Relaxed structures from a DFT study of C at the coincidence interface of Ir(111) with Si-terminated 3C-SiC(111)

They can include metastable forms and reference structures, such as a clean host or a free molecule. Learned potentials proposed many of the starting structures, and made any amorphous part.

A periodic cell (C37Ir72Si36), relaxed in r2SCAN with the first 30 atoms held:
145
Lattice="8.1561 4.7089 0 -8.1561 4.7089 0 0 0 23.4848" pbc="T T T"
Si -2.705 1.571 20.454
Si -0.006 3.128 20.454
Si -2.704 4.687 20.454
Si 2.733 4.686 20.454
Si -5.423 6.28 20.454
Si 0.014 6.28 20.454
Si -2.725 7.837 20.454
Si 2.712 7.837 20.454
Si 0.015 9.395 20.454
C -1.805 3.129 20.968
C 3.632 3.129 20.968
C 0.914 7.838 20.968
C 0.914 1.559 21.086
C -4.524 4.698 21.055
C 0.914 4.698 21.055
C 6.351 4.698 21.055
C -1.805 6.268 21.086
C 3.632 6.268 21.086
Ir -0.452 0.756 23.014
Ir -4.537 3.143 23.014
Ir 0.901 3.143 23.014
Ir -5.864 5.487 23.014
Ir -3.17 5.465 23.014
Ir -0.427 5.487 23.014
Ir 2.267 5.465 23.014
Ir 5.011 5.487 23.014
Ir -1.818 7.852 23.014
Ir -1.805 3.129 23.057
Ir 3.632 3.129 23.057
Ir 0.914 7.838 23.057
Ir -3.176 2.347 1.739
Ir 2.259 2.347 1.738
Ir -0.44 2.354 1.741
Ir -7.255 4.723 1.739
Ir -4.53 4.708 1.675
Ir -1.818 4.722 1.739
Ir 0.906 4.711 1.676
Ir 3.621 4.723 1.738
Ir 6.342 4.706 1.675
Ir -3.16 7.063 1.741
Ir -0.458 7.056 1.739
Ir 2.278 7.063 1.74
Ir -1.814 1.579 3.928
Ir -5.894 3.942 3.926
Ir -3.18 3.937 3.931
Ir -0.455 3.94 3.927
Ir 2.256 3.938 3.926
Ir 4.98 3.941 3.932
Ir -4.537 6.289 3.925
Ir 0.904 6.291 3.933
Ir -0.461 8.646 3.925
Ir 0.901 1.582 3.962
Ir -1.819 6.292 3.957
Ir 3.622 6.294 3.955
Ir -4.534 3.164 6.149
Ir 0.907 3.167 6.149
Ir -3.196 5.531 6.144
Ir -0.466 5.511 6.144
Ir 2.255 5.526 6.142
Ir 4.973 5.512 6.147
Ir -1.809 7.877 6.147
Ir -0.469 0.812 6.15
Ir -1.827 3.165 6.173
Ir 3.623 3.167 6.171
Ir -5.903 5.509 6.153
Ir 0.898 7.867 6.173
Ir 0.902 4.748 8.346
Ir -1.846 4.76 8.334
Ir -3.193 2.392 8.371
Ir -0.467 2.383 8.358
Ir 2.244 2.39 8.371
Ir -4.555 4.745 8.366
Ir 3.615 4.747 8.367
Ir 6.332 4.745 8.364
Ir -7.255 4.754 8.378
Ir -3.189 7.097 8.37
Ir -0.473 7.103 8.363
Ir 2.252 7.096 8.373
Ir -0.489 3.998 10.488
Ir -1.841 6.333 10.546
Ir -1.889 1.607 10.581
Ir 0.865 1.647 10.618
Ir -5.879 3.912 10.614
Ir 4.987 3.927 10.601
Ir -3.165 4.011 10.598
Ir 2.278 4.014 10.579
Ir -4.596 6.301 10.602
Ir 0.835 6.316 10.597
Ir 3.604 6.321 10.562
Ir -0.437 8.708 10.598
C 0.645 2.015 12.524
Si -0.241 3.553 12.759
Si -2.6 1.525 12.877
Si 5.418 3.177 12.87
Si -2.761 4.613 12.89
Si 2.695 4.585 12.877
Si -5.208 6.131 12.889
Si 0.105 6.261 12.89
Si 2.725 7.841 12.882
Si 0.011 9.147 12.889
C -1.794 6.246 13.416
C 3.666 6.208 13.421
C 1.111 1.219 13.559
C -1.836 3.131 13.611
C 3.636 3.07 13.594
C -4.467 4.605 13.64
C 0.924 4.721 13.616
C 6.399 4.664 13.599
C 0.963 7.74 13.633
Si -1.792 6.244 15.396
Si 3.653 6.23 15.399
Si 0.945 1.503 15.453
Si -1.788 3.106 15.46
Si 3.647 3.092 15.452
Si -4.498 4.651 15.486
Si 0.923 4.67 15.465
Si 6.375 4.667 15.457
Si 0.941 7.79 15.48
C 4.552 4.668 16.049
C -0.875 1.534 16.055
C -3.598 3.078 16.069
C 1.833 3.091 16.055
C -6.315 4.654 16.089
C -0.893 4.682 16.056
C -3.595 6.239 16.056
C 1.852 6.229 16.069
C -0.882 7.8 16.057
Si -0.884 1.542 17.945
Si 1.829 3.105 17.946
Si -0.895 4.687 17.944
Si 4.546 4.681 17.94
Si -3.601 6.251 17.944
Si -0.89 7.813 17.945
Si -3.607 3.097 17.951
Si -6.325 4.674 17.961
Si 1.841 6.246 17.951
C 0.025 3.115 18.555
C -2.709 4.689 18.556
C 2.732 4.686 18.558
C -5.424 6.242 18.558
C 0.014 6.243 18.557
C 5.451 6.238 18.559
C -2.693 7.821 18.556
C 2.749 7.815 18.567
C 0.011 9.398 18.558

A periodic cell (C37Ir72Si36), relaxed in r2SCAN with the first 30 atoms held:
145
Lattice="8.1561 4.7089 0 -8.1561 4.7089 0 0 0 23.4848" pbc="T T T"
Si -2.705 1.571 20.454
Si -0.006 3.128 20.454
Si -2.704 4.687 20.454
Si 2.733 4.686 20.454
Si -5.423 6.28 20.454
Si 0.014 6.28 20.454
Si -2.725 7.837 20.454
Si 2.712 7.837 20.454
Si 0.015 9.395 20.454
C -1.805 3.129 20.968
C 3.632 3.129 20.968
C 0.914 7.838 20.968
C 0.914 1.559 21.086
C -4.524 4.698 21.055
C 0.914 4.698 21.055
C 6.351 4.698 21.055
C -1.805 6.268 21.086
C 3.632 6.268 21.086
Ir -0.452 0.756 23.014
Ir -4.537 3.143 23.014
Ir 0.901 3.143 23.014
Ir -5.864 5.487 23.014
Ir -3.17 5.465 23.014
Ir -0.427 5.487 23.014
Ir 2.267 5.465 23.014
Ir 5.011 5.487 23.014
Ir -1.818 7.852 23.014
Ir -1.805 3.129 23.057
Ir 3.632 3.129 23.057
Ir 0.914 7.838 23.057
Ir -3.163 2.343 1.73
Ir -0.425 2.348 1.732
Ir 2.276 2.343 1.736
Ir -7.235 4.72 1.732
Ir -4.518 4.705 1.67
Ir -1.805 4.72 1.732
Ir 0.919 4.705 1.668
Ir 3.636 4.717 1.73
Ir 6.36 4.704 1.67
Ir -3.143 7.059 1.732
Ir -0.442 7.051 1.73
Ir 2.293 7.058 1.733
Ir -1.786 1.57 3.915
Ir 0.929 1.573 3.947
Ir -5.862 3.928 3.917
Ir -3.147 3.925 3.925
Ir -0.427 3.933 3.909
Ir 2.288 3.93 3.917
Ir 5.012 3.932 3.917
Ir -4.503 6.278 3.914
Ir -1.785 6.282 3.946
Ir 0.933 6.279 3.918
Ir 3.652 6.281 3.941
Ir -0.428 8.638 3.913
Ir -0.426 0.804 6.133
Ir -4.495 3.152 6.142
Ir -1.791 3.16 6.143
Ir 0.948 3.154 6.129
Ir -5.859 5.495 6.131
Ir -3.144 5.514 6.127
Ir -0.42 5.498 6.132
Ir 2.293 5.505 6.122
Ir 5.015 5.501 6.133
Ir -1.754 7.872 6.118
Ir 3.663 3.156 6.156
Ir 0.945 7.857 6.169
Ir -0.433 2.389 8.298
Ir 2.297 2.386 8.31
Ir -7.212 4.732 8.34
Ir -4.478 4.727 8.319
Ir 0.946 4.733 8.347
Ir -3.081 7.097 8.275
Ir -3.134 2.375 8.355
Ir -1.756 4.729 8.36
Ir 3.677 4.735 8.353
Ir 6.39 4.738 8.351
Ir -0.402 7.087 8.357
Ir 2.311 7.073 8.354
Ir -4.395 6.359 10.429
Ir 0.887 1.606 10.503
Ir -1.765 6.307 10.53
Ir 3.681 6.3 10.531
Ir -1.814 1.589 10.596
Ir -0.375 3.871 10.592
Ir 5.054 3.885 10.605
Ir -3.077 3.976 10.608
Ir 2.336 4.009 10.577
Ir 0.896 6.288 10.595
Ir -0.411 8.685 10.612
Ir -5.835 3.835 10.655
C -5.768 5.604 11.527
Si -0.058 3.153 12.927
Si 5.368 3.157 12.896
Si -2.78 4.608 12.921
Si 2.649 4.597 12.885
Si 0.06 6.244 12.885
Si 5.492 6.237 12.887
Si 2.668 7.865 12.94
Si -0.083 9.325 12.944
Si -5.495 6.176 13.219
C -1.833 6.243 13.431
C 3.605 6.225 13.434
C 0.799 1.531 13.618
C -1.84 3.098 13.611
C 3.58 3.071 13.604
C 0.884 4.672 13.605
C 6.296 4.665 13.619
C 0.882 7.814 13.615
C -4.531 4.633 13.7
Si -1.828 6.247 15.405
Si 3.609 6.239 15.41
Si 0.843 1.537 15.497
Si -1.834 3.101 15.472
Si 3.602 3.104 15.477
Si -4.536 4.652 15.529
Si 0.888 4.677 15.465
Si 6.314 4.674 15.477
Si 0.887 7.817 15.471
C -0.949 1.536 16.108
C -3.637 3.08 16.09
C 1.788 3.104 16.083
C -6.37 4.677 16.095
C -0.929 4.683 16.059
C 4.5 4.677 16.067
C -3.63 6.249 16.074
C 1.805 6.249 16.061
C -0.927 7.809 16.064
Si -0.918 4.69 17.946
Si 1.811 6.256 17.948
Si -0.916 7.819 17.949
Si -0.924 1.545 17.973
Si -3.632 3.1 17.965
Si 1.803 3.114 17.959
Si -6.357 4.685 17.966
Si 4.514 4.686 17.954
Si -3.624 6.258 17.955
C 0 3.118 18.564
C -2.73 4.693 18.561
C 2.705 4.696 18.565
C -5.447 6.248 18.564
C -0.01 6.248 18.558
C 5.42 6.24 18.576
C -2.715 7.827 18.562
C 2.723 7.824 18.567
C -0.015 9.402 18.568

A periodic cell (C37Ir72Si36), relaxed in r2SCAN with the first 30 atoms held:
145
Lattice="8.1561 4.7089 0 -8.1561 4.7089 0 0 0 23.4848" pbc="T T T"
Si -2.705 1.571 20.454
Si -0.006 3.128 20.454
Si -2.704 4.687 20.454
Si 2.733 4.686 20.454
Si -5.423 6.28 20.454
Si 0.014 6.28 20.454
Si -2.725 7.837 20.454
Si 2.712 7.837 20.454
Si 0.015 9.395 20.454
C -1.805 3.129 20.968
C 3.632 3.129 20.968
C 0.914 7.838 20.968
C 0.914 1.559 21.086
C -4.524 4.698 21.055
C 0.914 4.698 21.055
C 6.351 4.698 21.055
C -1.805 6.268 21.086
C 3.632 6.268 21.086
Ir -0.452 0.756 23.014
Ir -4.537 3.143 23.014
Ir 0.901 3.143 23.014
Ir -5.864 5.487 23.014
Ir -3.17 5.465 23.014
Ir -0.427 5.487 23.014
Ir 2.267 5.465 23.014
Ir 5.011 5.487 23.014
Ir -1.818 7.852 23.014
Ir -1.805 3.129 23.057
Ir 3.632 3.129 23.057
Ir 0.914 7.838 23.057
Ir -3.17 2.335 1.736
Ir -0.435 2.342 1.738
Ir 2.266 2.335 1.736
Ir -7.249 4.711 1.737
Ir -4.525 4.697 1.673
Ir -1.812 4.71 1.738
Ir 0.912 4.698 1.673
Ir 3.626 4.711 1.737
Ir 6.35 4.697 1.673
Ir -3.153 7.05 1.737
Ir -0.452 7.044 1.737
Ir 2.284 7.051 1.738
Ir -1.804 1.555 3.924
Ir -5.882 3.917 3.926
Ir -3.169 3.916 3.924
Ir -0.441 3.918 3.923
Ir 2.272 3.915 3.925
Ir 4.993 3.915 3.924
Ir -4.524 6.268 3.925
Ir 0.915 6.267 3.927
Ir -0.448 8.623 3.927
Ir 0.919 1.557 3.954
Ir -1.805 6.274 3.954
Ir 3.628 6.266 3.954
Ir -0.456 0.775 6.137
Ir -4.517 3.139 6.137
Ir -1.802 3.131 6.142
Ir 0.927 3.137 6.14
Ir -5.887 5.477 6.143
Ir -3.176 5.491 6.141
Ir -0.439 5.476 6.137
Ir 2.27 5.493 6.144
Ir 4.994 5.471 6.14
Ir -1.793 7.838 6.143
Ir 3.634 3.131 6.181
Ir 0.916 7.839 6.182
Ir -3.227 2.315 8.32
Ir -0.385 2.304 8.322
Ir -4.552 4.718 8.343
Ir 0.945 4.717 8.344
Ir 6.353 4.665 8.342
Ir -1.798 4.772 8.323
Ir 2.269 2.358 8.375
Ir -7.241 4.696 8.377
Ir 3.647 4.7 8.374
Ir -3.169 7.043 8.375
Ir -0.439 7.055 8.377
Ir 2.273 7.057 8.376
C -1.803 3.129 9.592
Ir 0.939 1.551 10.571
Ir -5.855 3.865 10.61
Ir 5.014 3.874 10.607
Ir 2.297 3.956 10.608
Ir -4.569 6.271 10.609
Ir -1.806 6.295 10.572
Ir 0.86 6.27 10.611
Ir 3.616 6.255 10.571
Ir -0.417 8.671 10.611
Ir -3.212 3.991 10.748
Ir -1.843 1.48 10.751
Ir -0.357 3.919 10.75
Si -5.461 3.2 12.901
Si 5.408 3.196 12.901
Si 2.686 4.633 12.901
Si -5.353 6.266 12.901
Si 0.085 6.26 12.901
Si -0.038 9.345 12.901
Si -2.643 1.562 12.964
Si -0.029 3.186 12.964
Si -2.743 4.639 12.964
C 0.915 1.555 13.442
C -1.802 6.271 13.442
C 3.629 6.27 13.442
C 3.632 3.129 13.601
C -4.531 4.704 13.63
C 0.922 4.702 13.63
C 6.35 4.689 13.63
C 0.914 7.838 13.6
C -1.805 3.129 13.651
Si 0.916 1.555 15.414
Si -1.802 6.272 15.414
Si 3.628 6.269 15.414
Si -1.805 3.129 15.494
Si 3.632 3.129 15.459
Si -4.528 4.7 15.479
Si 0.917 4.702 15.479
Si 6.352 4.693 15.479
Si 0.914 7.838 15.459
C -0.889 1.558 16.071
C -3.624 3.121 16.071
C 1.819 3.119 16.062
C -6.345 4.702 16.067
C -0.903 4.708 16.071
C 4.53 4.704 16.062
C -3.608 6.272 16.062
C 1.828 6.274 16.067
C -0.897 7.828 16.067
Si 1.819 3.122 17.948
Si 4.533 4.703 17.948
Si -3.611 6.271 17.948
Si -0.891 1.559 17.953
Si -3.622 3.123 17.953
Si -6.342 4.702 17.951
Si -0.902 4.705 17.953
Si 1.826 6.271 17.95
Si -0.899 7.831 17.951
C -5.422 3.13 18.562
C 0.018 3.13 18.56
C -2.718 4.707 18.56
C 2.72 4.706 18.559
C -5.433 6.259 18.559
C 0.005 6.26 18.562
C 5.441 6.259 18.56
C -2.702 7.839 18.559
C 0.002 9.414 18.562

A periodic cell (C37Ir72Si36), relaxed in r2SCAN with the first 30 atoms held:
145
Lattice="8.1561 4.7089 0 -8.1561 4.7089 0 0 0 23.4848" pbc="T T T"
Si -2.705 1.571 20.454
Si -0.006 3.128 20.454
Si -2.704 4.687 20.454
Si 2.733 4.686 20.454
Si -5.423 6.28 20.454
Si 0.014 6.28 20.454
Si -2.725 7.837 20.454
Si 2.712 7.837 20.454
Si 0.015 9.395 20.454
C -1.805 3.129 20.968
C 3.632 3.129 20.968
C 0.914 7.838 20.968
C 0.914 1.559 21.086
C -4.524 4.698 21.055
C 0.914 4.698 21.055
C 6.351 4.698 21.055
C -1.805 6.268 21.086
C 3.632 6.268 21.086
Ir -0.452 0.756 23.014
Ir -4.537 3.143 23.014
Ir 0.901 3.143 23.014
Ir -5.864 5.487 23.014
Ir -3.17 5.465 23.014
Ir -0.427 5.487 23.014
Ir 2.267 5.465 23.014
Ir 5.011 5.487 23.014
Ir -1.818 7.852 23.014
Ir -1.805 3.129 23.057
Ir 3.632 3.129 23.057
Ir 0.914 7.838 23.057
Ir -3.171 2.333 1.73
Ir -0.437 2.343 1.73
Ir 2.265 2.335 1.731
Ir -7.25 4.711 1.731
Ir -4.525 4.697 1.669
Ir -1.81 4.712 1.731
Ir 0.912 4.698 1.671
Ir 3.626 4.707 1.73
Ir 6.35 4.697 1.672
Ir -0.449 7.045 1.73
Ir 2.285 7.048 1.732
Ir -3.151 7.051 1.731
Ir -1.8 1.555 3.923
Ir 0.902 1.567 3.931
Ir -5.884 3.916 3.91
Ir -3.164 3.911 3.911
Ir -0.44 3.915 3.924
Ir 2.271 3.918 3.925
Ir 4.994 3.92 3.922
Ir -4.521 6.27 3.911
Ir -1.793 6.275 3.93
Ir 0.912 6.264 3.925
Ir 3.632 6.255 3.931
Ir -0.451 8.621 3.923
Ir -0.453 0.783 6.141
Ir -4.513 3.094 6.09
Ir 0.922 3.133 6.141
Ir -5.915 5.496 6.089
Ir -3.136 5.508 6.09
Ir -0.444 5.479 6.141
Ir 2.268 5.488 6.142
Ir 4.991 5.474 6.14
Ir -1.791 7.84 6.14
Ir -1.806 3.132 6.175
Ir 3.635 3.127 6.175
Ir 0.92 7.842 6.175
Ir -4.522 4.7 8.111
Ir -3.174 2.335 8.346
Ir -7.243 4.714 8.345
Ir -3.149 7.048 8.346
Ir -0.448 2.34 8.368
Ir 2.26 2.35 8.355
Ir -1.792 4.709 8.355
Ir 0.915 4.7 8.357
Ir 3.641 4.698 8.369
Ir 6.353 4.7 8.359
Ir 2.279 7.039 8.354
Ir -0.445 7.06 8.368
C -4.517 4.702 9.983
Ir -1.852 1.554 10.605
Ir 0.904 1.557 10.555
Ir -0.391 3.849 10.599
Ir 5.024 3.873 10.604
Ir 2.303 3.993 10.601
Ir -1.801 6.278 10.554
Ir 0.833 6.256 10.6
Ir 3.641 6.26 10.555
Ir -0.424 8.668 10.604
Ir -5.975 3.801 10.84
Ir -3.017 3.886 10.844
Ir -4.574 6.409 10.843
Si -2.63 1.566 12.905
Si -0.029 3.196 12.911
Si 5.398 3.196 12.906
Si 2.687 4.633 12.911
Si 0.084 6.267 12.91
Si -0.027 9.334 12.906
Si -5.447 3.177 13.019
Si -2.744 4.661 13.021
Si -5.38 6.26 13.021
C 0.898 1.556 13.468
C -1.8 6.284 13.468
C 3.643 6.257 13.468
C -1.792 3.127 13.64
C 3.628 3.141 13.64
C 0.914 4.699 13.615
C 6.351 4.699 13.612
C 0.905 7.829 13.64
C -4.524 4.699 13.691
Si 0.902 1.558 15.429
Si -1.8 6.278 15.429
Si 3.639 6.259 15.428
Si -1.8 3.125 15.489
Si 3.633 3.136 15.489
Si -4.524 4.699 15.527
Si 0.914 4.699 15.472
Si 6.351 4.699 15.47
Si 0.907 7.835 15.489
C -0.894 1.557 16.079
C -3.615 3.115 16.084
C 1.815 3.12 16.071
C -6.35 4.704 16.084
C -0.904 4.707 16.071
C 4.538 4.704 16.079
C -3.606 6.277 16.084
C 1.83 6.268 16.071
C -0.903 7.835 16.079
Si -0.895 1.559 17.959
Si -3.617 3.12 17.962
Si 1.817 3.123 17.953
Si -6.344 4.703 17.962
Si -0.902 4.704 17.953
Si 4.537 4.703 17.959
Si -3.61 6.273 17.961
Si 1.826 6.268 17.953
Si -0.901 7.834 17.959
C -5.421 3.129 18.564
C 0.016 3.13 18.562
C -2.716 4.706 18.564
C 2.721 4.705 18.562
C -5.434 6.26 18.564
C 0.004 6.26 18.563
C 5.442 6.258 18.568
C -2.701 7.84 18.568
C 0 9.415 18.568

A periodic cell (C37Ir71Si36), relaxed in r2SCAN with the first 30 atoms held:
144
Lattice="8.1561 4.7089 0 -8.1561 4.7089 0 0 0 23.4848" pbc="T T T"
Si -2.705 1.571 20.454
Si -0.006 3.128 20.454
Si -2.704 4.687 20.454
Si 2.733 4.686 20.454
Si -5.423 6.28 20.454
Si 0.014 6.28 20.454
Si -2.725 7.837 20.454
Si 2.712 7.837 20.454
Si 0.015 9.395 20.454
C -1.805 3.129 20.968
C 3.632 3.129 20.968
C 0.914 7.838 20.968
C 0.914 1.559 21.086
C -4.524 4.698 21.055
C 0.914 4.698 21.055
C 6.351 4.698 21.055
C -1.805 6.268 21.086
C 3.632 6.268 21.086
Ir -0.452 0.756 23.014
Ir -4.537 3.143 23.014
Ir 0.901 3.143 23.014
Ir -5.864 5.487 23.014
Ir -3.17 5.465 23.014
Ir -0.427 5.487 23.014
Ir 2.267 5.465 23.014
Ir 5.011 5.487 23.014
Ir -1.818 7.852 23.014
Ir -1.805 3.129 23.057
Ir 3.632 3.129 23.057
Ir 0.914 7.838 23.057
Ir -3.169 2.336 1.74
Ir -0.431 2.341 1.743
Ir 2.265 2.333 1.741
Ir -7.249 4.711 1.742
Ir -4.524 4.696 1.68
Ir -1.81 4.708 1.743
Ir 0.911 4.697 1.676
Ir 3.626 4.709 1.742
Ir 6.349 4.695 1.681
Ir -3.155 7.05 1.741
Ir -0.451 7.041 1.74
Ir 2.285 7.046 1.741
Ir -1.802 1.554 3.928
Ir -5.877 3.917 3.928
Ir -3.165 3.908 3.943
Ir -0.443 3.919 3.929
Ir 2.273 3.914 3.928
Ir 4.993 3.914 3.941
Ir -4.518 6.262 3.931
Ir 0.918 6.275 3.943
Ir -0.449 8.623 3.933
Ir 0.917 1.552 3.967
Ir -1.803 6.27 3.962
Ir 3.632 6.268 3.964
Ir 0.927 3.129 6.127
Ir -0.448 0.782 6.16
Ir -4.517 3.131 6.153
Ir -1.808 3.14 6.175
Ir 3.639 3.142 6.178
Ir -5.884 5.477 6.167
Ir -3.173 5.497 6.153
Ir -0.451 5.467 6.151
Ir 2.273 5.482 6.156
Ir 4.999 5.481 6.151
Ir -1.785 7.837 6.152
Ir 0.919 7.836 6.18
Ir 0.912 4.755 8.347
Ir -0.488 2.283 8.368
Ir 2.309 2.275 8.387
Ir -3.163 2.356 8.385
Ir -7.24 4.675 8.391
Ir -4.537 4.69 8.396
Ir -1.83 4.716 8.356
Ir 3.681 4.725 8.366
Ir 6.377 4.685 8.392
Ir 2.285 7.041 8.387
Ir -3.172 7.058 8.38
Ir -0.454 7.051 8.393
C 0.924 3.091 9.575
Ir -1.894 1.533 10.613
Ir 5.029 3.845 10.61
Ir -5.852 3.87 10.595
Ir -3.116 3.96 10.611
Ir -4.566 6.236 10.606
Ir -1.794 6.271 10.585
Ir 0.862 6.303 10.623
Ir 3.63 6.285 10.585
Ir -0.396 8.714 10.582
Ir -0.459 3.843 10.71
Ir 2.378 3.974 10.657
Si -2.636 1.558 12.911
Si -5.472 3.201 12.898
Si -0.023 3.176 12.929
Si 5.406 3.195 12.907
Si -2.752 4.632 12.908
Si 2.689 4.639 12.936
Si -5.379 6.266 12.867
Si 0.081 6.266 12.905
Si -0.02 9.373 12.862
C 0.914 1.562 13.435
C -1.808 6.268 13.427
C 3.632 6.273 13.431
C -1.81 3.128 13.616
C 3.632 3.122 13.603
C -4.528 4.702 13.602
C 0.913 4.701 13.62
C 6.356 4.698 13.6
C 0.906 7.846 13.591
Si 0.915 1.56 15.386
Si -1.806 6.269 15.403
Si 3.632 6.273 15.406
Si 0.912 7.843 15.449
Si -1.808 3.129 15.467
Si 3.631 3.126 15.457
Si -4.528 4.701 15.458
Si 0.913 4.702 15.471
Si 6.353 4.701 15.457
C -0.89 1.562 16.057
C -3.623 3.124 16.06
C 1.817 3.121 16.058
C -6.344 4.706 16.055
C -0.907 4.707 16.06
C 4.532 4.706 16.053
C -3.61 6.27 16.057
C 1.827 6.276 16.057
C -0.902 7.83 16.054
Si -0.893 1.561 17.941
Si -3.621 3.124 17.945
Si 1.818 3.123 17.942
Si -6.341 4.704 17.94
Si -0.904 4.704 17.945
Si 4.534 4.704 17.941
Si -3.612 6.27 17.943
Si 1.826 6.273 17.944
Si -0.901 7.833 17.942
C -5.422 3.132 18.559
C 0.016 3.131 18.558
C -2.718 4.707 18.558
C 2.72 4.708 18.557
C -5.434 6.26 18.557
C 0.003 6.261 18.557
C 5.441 6.26 18.557
C -2.702 7.84 18.556
C 0.001 9.416 18.557

A slab (C37Ir72Si36, net moment 8.7 μB), relaxed in r2SCAN with the first 30 atoms held:
145
Lattice="8.1561 4.7089 0 -8.1561 4.7089 0 0 0 34.1" pbc="T T F"
Si -2.704 1.57 14.015
Si -0.006 3.127 14.015
Si -2.704 4.686 14.015
Si 2.734 4.686 14.015
Si -5.423 6.279 14.015
Si 0.014 6.279 14.015
Si -2.725 7.836 14.015
Si 2.713 7.836 14.015
Si 0.015 9.395 14.015
C -1.805 3.128 14.529
C 3.633 3.128 14.529
C 0.914 7.837 14.529
C 0.914 1.558 14.646
C -4.523 4.697 14.616
C 0.914 4.697 14.616
C 6.351 4.697 14.616
C -1.805 6.267 14.646
C 3.633 6.267 14.646
Ir -0.451 0.755 16.574
Ir -4.536 3.142 16.574
Ir -1.805 3.128 16.617
Ir 0.901 3.142 16.574
Ir 3.633 3.128 16.617
Ir -5.864 5.487 16.574
Ir -3.17 5.464 16.574
Ir -0.426 5.486 16.574
Ir 2.267 5.464 16.574
Ir 5.011 5.486 16.574
Ir 0.914 7.837 16.617
Ir -1.818 7.851 16.574
Si 0.008 3.128 6.496
Si -2.711 4.698 6.496
Si 2.726 4.698 6.496
Si -5.43 6.267 6.496
Si 0.007 6.267 6.496
Si 5.445 6.267 6.496
Si -2.71 7.837 6.496
Si 2.727 7.837 6.496
Si 0.007 9.407 6.496
C 0.914 1.558 7.087
C -1.805 3.128 7.083
C 3.633 3.128 7.083
C -4.523 4.698 7.087
C 0.914 4.698 7.087
C 6.351 4.698 7.087
C -1.805 6.267 7.087
C 3.633 6.267 7.087
C 0.914 7.837 7.083
Si 0.914 1.558 8.994
Si -1.805 3.128 8.99
Si 3.633 3.128 8.99
Si -4.523 4.698 8.994
Si 0.914 4.698 8.994
Si 6.351 4.698 8.994
Si -1.805 6.267 8.994
Si 3.633 6.267 8.994
Si 0.914 7.837 8.99
C -0.9 1.561 9.598
C -3.614 3.128 9.598
C 1.823 3.128 9.598
C -6.337 4.695 9.598
C -0.9 4.695 9.598
C 4.538 4.695 9.598
C -3.619 6.269 9.598
C 1.819 6.269 9.598
C -0.896 7.837 9.598
Si -0.9 1.56 11.499
Si -3.615 3.128 11.5
Si 1.822 3.128 11.5
Si -6.337 4.696 11.5
Si -0.899 4.696 11.5
Si 4.538 4.696 11.5
Si -3.618 6.269 11.5
Si 1.819 6.269 11.5
Si -0.897 7.837 11.5
C 0.018 3.127 12.104
C -8.153 4.707 12.104
C -2.715 4.707 12.104
C 2.722 4.707 12.104
C -5.436 6.259 12.104
C 0.001 6.259 12.104
C 5.439 6.259 12.104
C -2.701 7.836 12.104
C 2.737 7.836 12.104
Ir -4.525 4.695 18.728
Ir 0.911 4.697 18.728
Ir 6.349 4.696 18.724
Ir -3.173 2.334 18.793
Ir -0.436 2.338 18.793
Ir 2.262 2.333 18.784
Ir -7.249 4.709 18.793
Ir -1.81 4.71 18.789
Ir 3.628 4.712 18.793
Ir -3.15 7.047 18.794
Ir -0.454 7.043 18.793
Ir 2.284 7.047 18.789
Ir -1.806 1.557 20.986
Ir 0.916 1.559 21.015
Ir -5.88 3.917 20.983
Ir -3.164 3.914 20.986
Ir -0.44 3.912 20.983
Ir 2.272 3.911 20.981
Ir 4.99 3.911 20.983
Ir -4.526 6.267 20.981
Ir -1.806 6.265 21.019
Ir 0.914 6.266 20.986
Ir 3.631 6.267 21.019
Ir -0.447 8.622 20.986
Ir -0.448 0.774 23.225
Ir -4.518 3.124 23.221
Ir -1.809 3.127 23.225
Ir 0.91 3.132 23.219
Ir 3.64 3.132 23.221
Ir -5.882 5.473 23.219
Ir -3.163 5.482 23.226
Ir -0.448 5.486 23.221
Ir 2.272 5.486 23.226
Ir 4.996 5.485 23.221
Ir -1.796 7.839 23.221
Ir 0.911 7.833 23.225
Ir -3.164 2.342 25.433
Ir 2.275 2.343 25.389
Ir -0.43 2.351 25.44
Ir -7.227 4.707 25.44
Ir -4.535 4.706 25.432
Ir -1.811 4.7 25.422
Ir 0.917 4.682 25.432
Ir 3.63 4.682 25.439
Ir 6.357 4.7 25.415
Ir 2.273 7.045 25.423
Ir -3.178 7.058 25.439
Ir -0.446 7.051 25.433
Ir -1.814 1.556 27.608
Ir -5.881 3.853 27.593
Ir -3.161 3.905 27.608
Ir -0.495 3.943 27.592
Ir 5.042 3.941 27.591
Ir -1.792 6.268 27.61
Ir 0.907 6.273 27.608
Ir 3.64 6.277 27.61
Ir -0.451 8.616 27.608
Ir 0.843 1.517 27.672
Ir 2.274 3.995 27.672
Ir -4.452 6.226 27.672
C 2.278 2.346 28.67
